Relaxed crystal structures

TlGdTe2 (R-3m), relaxed in r2SCAN:
{"group": "R-3m", "cell": {"a": 4.487, "c": 24.445}, "sites": [["Tl", "3a", 0, 0, 0], ["Gd", "3b", 0, 0, 0.5], ["Te", "6c", 0, 0, 0.2383]]}

TlCa2SbTe4 (Cmmm), relaxed in r2SCAN:
{"group": "Cmmm", "cell": {"a": 12.886, "b": 9.18, "c": 4.506}, "sites": [["Tl", "2a", 0, 0, 0], ["Sb", "2b", 0.5, 0, 0], ["Ca", "4f", 0.25, 0.25, 0.5], ["Te", "4g", 0.2604, 0, 0], ["Te", "4j", 0, 0.2692, 0.5]]}

TlCa2SbTe4 (R3m), relaxed in r2SCAN:
{"group": "R3m", "cell": {"a": 4.477, "c": 46.998}, "sites": [["Tl", "3a", 0, 0, 0], ["Sb", "3a", 0, 0, 0.7597], ["Ca", "3a", 0, 0, 0.5085], ["Ca", "3a", 0, 0, 0.254], ["Te", "3a", 0, 0, 0.3921], ["Te", "3a", 0, 0, 0.1335], ["Te", "3a", 0, 0, 0.8794], ["Te", "3a", 0, 0, 0.6249]]}

TlYb2AsTe4 (Cmm2), relaxed in r2SCAN:
{"group": "Cmm2", "cell": {"a": 8.968, "b": 12.628, "c": 4.446}, "sites": [["Tl", "2a", 0, 0, 0], ["Yb", "4c", 0.25, 0.25, 0.4958], ["As", "2b", 0, 0.5, 0.0763], ["Te", "4d", 0.2739, 0, 0.4837], ["Te", "4e", 0, 0.2649, 1]]}

TlCa2AsTe4 (Cm), relaxed in r2SCAN:
{"group": "Cm", "cell": {"a": 15.057, "b": 4.407, "c": 7.926, "beta": 101.2}, "sites": [["Tl", "2a", 0.002, 0, 0.99], ["As", "2a", 0.7582, 0, 0.2584], ["Ca", "2a", 0.506, 0, 0.4914], ["Ca", "2a", 0.2482, 0, 0.742], ["Te", "2a", 0.1329, 0, 0.3648], ["Te", "2a", 0.3523, 0, 0.143], ["Te", "2a", 0.6294, 0, 0.8619], ["Te", "2a", 0.8656, 0, 0.579]]}
